Relaxed structures: P63/mmc Zr(10-11) on Cmcm TaB(010)

5 cells of Zr(10-11) on 9 of TaB(010), with [1-543] along [100]; the film is strained by +0.2% and −2.3% in the plane and +1.1% along its normal. The learned potential PET-MAD placed the film on the substrate, for up to three pairs of terminations. DFT then relaxed up to 6 Å on each side of the interface, with the rest of the substrate held and the rest of the film rigid, and the same atoms of each slab alone.

The interface (B54Ta54Zr50), relaxed in r2SCAN+rVV10:
158
Lattice="0 9.8186 0 -9.4509 -3.2729 0 0 0 38.4" pbc="T T F"
Ta -8.666 -0.001 7.506
Ta -5.516 -0.001 7.506
Ta -2.365 -0.001 7.506
Ta -8.666 3.272 7.506
Ta -5.516 3.272 7.506
Ta -2.365 3.272 7.506
Ta -8.666 6.545 7.506
Ta -5.516 6.545 7.506
Ta -2.365 6.545 7.506
B -7.09 -1.64 8.263
B -7.09 1.633 8.263
B -3.939 1.633 8.263
B -0.789 1.633 8.263
B -7.09 4.906 8.263
B -3.939 4.906 8.263
B -0.789 4.906 8.263
B -3.939 8.179 8.263
B -0.789 8.179 8.263
B -8.664 -1.638 9.24
B -5.514 -1.638 9.24
B -8.664 1.635 9.24
B -5.514 1.635 9.24
B -2.364 1.635 9.24
B -8.664 4.908 9.24
B -5.514 4.908 9.24
B -2.364 4.908 9.24
B -2.364 8.181 9.24
Ta -7.087 -0.002 10
Ta -3.937 -0.002 10
Ta -0.787 -0.002 10
Ta -7.087 3.271 10
Ta -3.937 3.271 10
Ta -0.787 3.271 10
Ta -7.087 6.544 10
Ta -3.937 6.544 10
Ta -0.787 6.544 10
Ta -8.663 -1.636 11.806
Ta -5.512 -1.636 11.806
Ta -8.663 1.637 11.806
Ta -5.512 1.637 11.806
Ta -2.362 1.637 11.806
Ta -8.663 4.91 11.806
Ta -5.512 4.91 11.806
Ta -2.362 4.91 11.806
Ta -2.362 8.183 11.806
B -7.088 0 12.534
B -3.938 0 12.534
B -0.788 0 12.534
B -7.088 3.273 12.534
B -3.938 3.273 12.534
B -0.788 3.273 12.534
B -7.088 6.546 12.534
B -3.938 6.546 12.534
B -0.788 6.546 12.534
B -8.663 0 13.579
B -5.513 0 13.579
B -2.363 0 13.579
B -8.663 3.273 13.579
B -5.513 3.273 13.579
B -2.363 3.273 13.579
B -8.663 6.546 13.579
B -5.513 6.546 13.579
B -2.363 6.546 13.579
Ta -7.087 -1.634 14.32
Ta -7.088 1.635 14.32
Ta -3.939 1.636 14.318
Ta -0.786 1.637 14.318
Ta -7.088 4.909 14.319
Ta -3.939 4.91 14.317
Ta -0.787 4.906 14.318
Ta -3.938 8.185 14.318
Ta -0.786 8.182 14.317
Ta -8.659 -0.002 16.144
Ta -5.517 0.005 16.146
Ta -2.361 0.004 16.131
Ta -8.662 3.261 16.136
Ta -5.516 3.268 16.135
Ta -2.364 3.271 16.133
Ta -2.363 6.543 16.126
Ta -8.659 6.55 16.134
Ta -5.513 6.556 16.133
B -7.087 -1.624 16.913
B -7.088 1.626 16.913
B -3.939 1.64 16.894
B -0.785 1.635 16.889
B -7.087 4.909 16.881
B -3.939 4.912 16.882
B -0.788 4.899 16.89
B -3.937 8.192 16.884
B -0.787 8.176 16.877
B -8.657 -1.635 17.925
B -5.509 -1.624 17.923
B -8.667 1.625 17.924
B -5.518 1.636 17.929
B -2.361 1.636 17.908
B -8.664 4.904 17.897
B -5.51 4.913 17.901
B -2.363 4.907 17.902
B -2.362 8.182 17.898
Ta -7.091 0.003 18.75
Ta -3.929 0.01 18.67
Ta -0.794 -0.013 18.653
Ta -7.089 3.28 18.664
Ta -3.93 3.285 18.663
Ta -0.791 3.258 18.673
Ta -7.08 6.539 18.664
Ta -0.8 6.54 18.659
Ta -3.928 6.552 18.654
Zr -8.627 4.818 20.632
Zr -8.709 -1.836 20.724
Zr -5.351 -1.606 20.683
Zr -8.818 1.627 20.721
Zr -2.361 1.591 20.689
Zr -5.465 1.832 20.737
Zr -2.47 4.921 20.701
Zr -5.572 5.029 20.701
Zr -2.26 8.161 20.726
Zr -7.11 0.017 22.385
Zr -4.587 0.29 23.412
Zr -3.087 3.048 23.371
Zr -1.015 5.819 23.375
Zr -6.811 7.382 23.405
Zr -7.208 2.393 23.639
Zr -0.083 2.863 23.623
Zr -8.618 4.992 23.605
Zr -1.593 0.176 23.653
Zr -3.604 7.226 23.67
Zr -5.44 4.781 23.85
Zr -8.662 -2.795 25.824
Zr -6.772 -0.176 25.824
Zr -4.882 2.442 25.824
Zr -2.991 5.06 25.824
Zr -1.101 7.679 25.824
Zr -3.646 -0.382 26.237
Zr -9.316 1.582 26.237
Zr -1.756 2.236 26.237
Zr -7.426 4.2 26.237
Zr -5.536 6.818 26.237
Zr -8.747 -0.755 28.281
Zr -1.186 -0.101 28.281
Zr -6.857 1.863 28.281
Zr -4.966 4.481 28.281
Zr -3.076 7.1 28.281
Zr -5.643 -0.975 28.791
Zr -3.753 1.643 28.791
Zr -9.423 3.607 28.791
Zr -1.862 4.261 28.791
Zr -7.533 6.225 28.791
Zr -3.057 -0.763 30.688
Zr -8.727 1.201 30.688
Zr -1.167 1.856 30.688
Zr -6.837 3.819 30.688
Zr -4.947 6.438 30.688
Zr -7.579 -1.592 31.085
Zr -5.689 1.026 31.085
Zr -3.799 3.644 31.085
Zr -1.908 6.263 31.085
Zr -0.018 8.881 31.085

The strained slab of P63/mmc Zr(10-11) alone (Zr50), relaxed in r2SCAN+rVV10:
50
Lattice="0 9.8186 0 -9.4509 -3.2729 0 0 0 24" pbc="T T F"
Zr -4.713 -1.615 6.906
Zr -2.819 1.002 6.908
Zr -8.491 2.966 6.908
Zr -0.932 3.621 6.904
Zr -6.601 5.585 6.906
Zr -9.222 -2.5 7.322
Zr -7.333 0.119 7.323
Zr -5.441 2.737 7.321
Zr -3.553 5.355 7.323
Zr -1.661 7.974 7.322
Zr -6.636 -2.243 9.269
Zr -4.745 0.375 9.269
Zr -2.855 2.994 9.269
Zr -8.526 4.957 9.269
Zr -0.965 5.612 9.268
Zr -9.221 -0.517 9.704
Zr -1.659 0.137 9.706
Zr -7.33 2.101 9.706
Zr -5.441 4.72 9.705
Zr -3.55 7.338 9.705
Zr -8.68 -2.823 11.793
Zr -6.79 -0.205 11.793
Zr -4.9 2.414 11.793
Zr -3.01 5.032 11.793
Zr -1.119 7.65 11.793
Zr -3.664 -0.411 12.206
Zr -9.334 1.553 12.206
Zr -1.774 2.208 12.206
Zr -7.444 4.171 12.206
Zr -5.554 6.79 12.206
Zr -8.765 -0.784 14.249
Zr -1.204 -0.129 14.249
Zr -6.875 1.835 14.249
Zr -4.984 4.453 14.249
Zr -3.094 7.071 14.249
Zr -5.661 -1.003 14.759
Zr -3.771 1.615 14.759
Zr -9.441 3.579 14.759
Zr -1.881 4.233 14.759
Zr -7.551 6.197 14.759
Zr -3.075 -0.791 16.656
Zr -8.745 1.173 16.656
Zr -1.185 1.827 16.656
Zr -6.855 3.791 16.656
Zr -4.965 6.409 16.656
Zr -7.597 -1.621 17.054
Zr -5.707 0.998 17.054
Zr -3.817 3.616 17.054
Zr -1.927 6.234 17.054
Zr -0.036 8.853 17.054

The interface (B54Ta54Zr50), relaxed in r2SCAN+rVV10:
158
Lattice="0 9.8186 0 -9.4509 -3.2729 0 0 0 38.4" pbc="T T F"
B -8.66 -0.001 7.384
B -5.51 -0.001 7.384
B -2.36 -0.001 7.384
B -8.66 3.272 7.384
B -5.51 3.272 7.384
B -2.36 3.272 7.384
B -8.66 6.545 7.384
B -5.51 6.545 7.384
B -2.36 6.545 7.384
Ta -7.085 -1.637 7.76
Ta -7.085 1.635 7.76
Ta -3.935 1.635 7.76
Ta -0.784 1.635 7.76
Ta -7.085 4.908 7.76
Ta -3.935 4.908 7.76
Ta -0.784 4.908 7.76
Ta -3.935 8.181 7.76
Ta -0.784 8.181 7.76
Ta -8.663 -0.001 9.664
Ta -5.512 -0.001 9.664
Ta -2.362 -0.001 9.664
Ta -8.663 3.272 9.664
Ta -5.512 3.272 9.664
Ta -2.362 3.272 9.664
Ta -8.663 6.545 9.664
Ta -5.512 6.545 9.664
Ta -2.362 6.545 9.664
B -7.088 -1.637 10.342
B -7.088 1.635 10.342
B -3.938 1.635 10.342
B -0.788 1.635 10.342
B -7.088 4.908 10.342
B -3.938 4.908 10.342
B -0.788 4.908 10.342
B -3.938 8.181 10.342
B -0.788 8.181 10.342
B -8.664 -1.637 11.424
B -5.513 -1.637 11.424
B -8.664 1.636 11.424
B -5.513 1.636 11.424
B -2.363 1.636 11.424
B -8.664 4.909 11.424
B -5.513 4.909 11.424
B -2.363 4.909 11.424
B -2.363 8.182 11.424
Ta -7.088 0 12.143
Ta -3.938 0 12.143
Ta -0.788 0 12.143
Ta -7.088 3.273 12.143
Ta -3.938 3.273 12.143
Ta -0.788 3.273 12.143
Ta -7.088 6.546 12.143
Ta -3.938 6.546 12.143
Ta -0.788 6.546 12.143
Ta -5.513 -1.635 13.941
Ta -8.657 1.631 13.941
Ta -8.654 4.916 13.941
Ta -2.363 4.893 13.941
Ta -2.359 8.191 13.927
Ta -8.658 -1.634 13.953
Ta -5.511 1.643 13.951
Ta -2.36 1.645 13.955
Ta -5.509 4.903 13.95
B -0.786 6.541 14.647
B -7.083 -0.001 14.69
B -3.935 0.027 14.664
B -0.783 0.02 14.669
B -7.086 3.272 14.686
B -3.938 3.271 14.709
B -0.782 3.256 14.68
B -3.931 6.525 14.661
B -7.084 6.552 14.686
B -8.661 -0.002 15.775
B -5.511 0.009 15.751
B -2.353 0.02 15.761
B -8.657 3.272 15.76
B -5.505 3.271 15.788
B -2.359 3.26 15.792
B -5.512 6.536 15.751
B -2.361 6.537 15.753
B -8.655 6.558 15.781
Ta -0.79 4.899 16.418
Ta -3.932 8.191 16.381
Ta -0.784 8.188 16.398
Ta -7.074 -1.633 16.506
Ta -7.092 1.637 16.488
Ta -3.934 1.645 16.521
Ta -0.772 1.636 16.519
Ta -7.084 4.911 16.477
Ta -3.932 4.901 16.507
Ta -5.432 6.58 18.25
Ta -5.496 0.018 18.258
Ta -2.332 -0.015 18.331
Ta -8.724 3.279 18.282
Ta -8.629 -0.035 18.367
Ta -5.562 3.268 18.374
Ta -8.612 6.523 18.439
Ta -2.341 6.591 18.386
Ta -2.377 3.289 18.453
B -3.914 8.216 18.593
B -0.771 8.197 18.642
B -0.801 4.892 18.654
B -7.166 1.681 18.93
B -7.07 4.888 18.851
B -0.735 1.65 18.965
B -3.991 4.911 19.023
B -6.973 -1.621 19.09
B -3.937 1.574 19.1
Zr -4.118 -1.047 20.781
Zr -0.244 4.501 20.824
Zr -6.174 6.044 20.852
Zr -0.882 8.292 20.905
Zr -6.589 0.595 20.992
Zr -2.111 1.423 20.986
Zr -7.535 3.505 20.961
Zr -8.535 -1.772 21.1
Zr -4.444 3.174 21.051
Zr -3.018 5.833 21.139
Zr -6.085 -1.653 23.305
Zr -2.257 3.579 23.304
Zr -8.03 5.644 23.288
Zr -0.445 6.28 23.327
Zr -4.216 0.99 23.363
Zr -8.605 0.141 23.645
Zr -4.885 5.283 23.643
Zr -2.943 7.989 23.623
Zr -1.079 0.72 23.765
Zr -6.762 2.756 23.756
Zr -8.113 -2.19 25.778
Zr -6.223 0.428 25.778
Zr -4.332 3.046 25.778
Zr -2.442 5.665 25.778
Zr -0.552 8.283 25.778
Zr -3.097 0.222 26.191
Zr -8.767 2.186 26.191
Zr -1.206 2.841 26.191
Zr -6.877 4.804 26.191
Zr -4.987 7.423 26.191
Zr -8.198 -0.151 28.235
Zr -0.637 0.504 28.235
Zr -6.308 2.467 28.235
Zr -4.417 5.086 28.235
Zr -2.527 7.704 28.235
Zr -5.094 -0.371 28.745
Zr -3.203 2.248 28.745
Zr -8.874 4.211 28.745
Zr -1.313 4.866 28.745
Zr -6.984 6.83 28.745
Zr -2.508 -0.159 30.642
Zr -8.178 1.805 30.642
Zr -0.618 2.46 30.642
Zr -6.288 4.423 30.642
Zr -4.398 7.042 30.642
Zr -7.03 -0.988 31.04
Zr -5.14 1.63 31.04
Zr -3.249 4.249 31.04
Zr -8.92 6.212 31.04
Zr -1.359 6.867 31.04
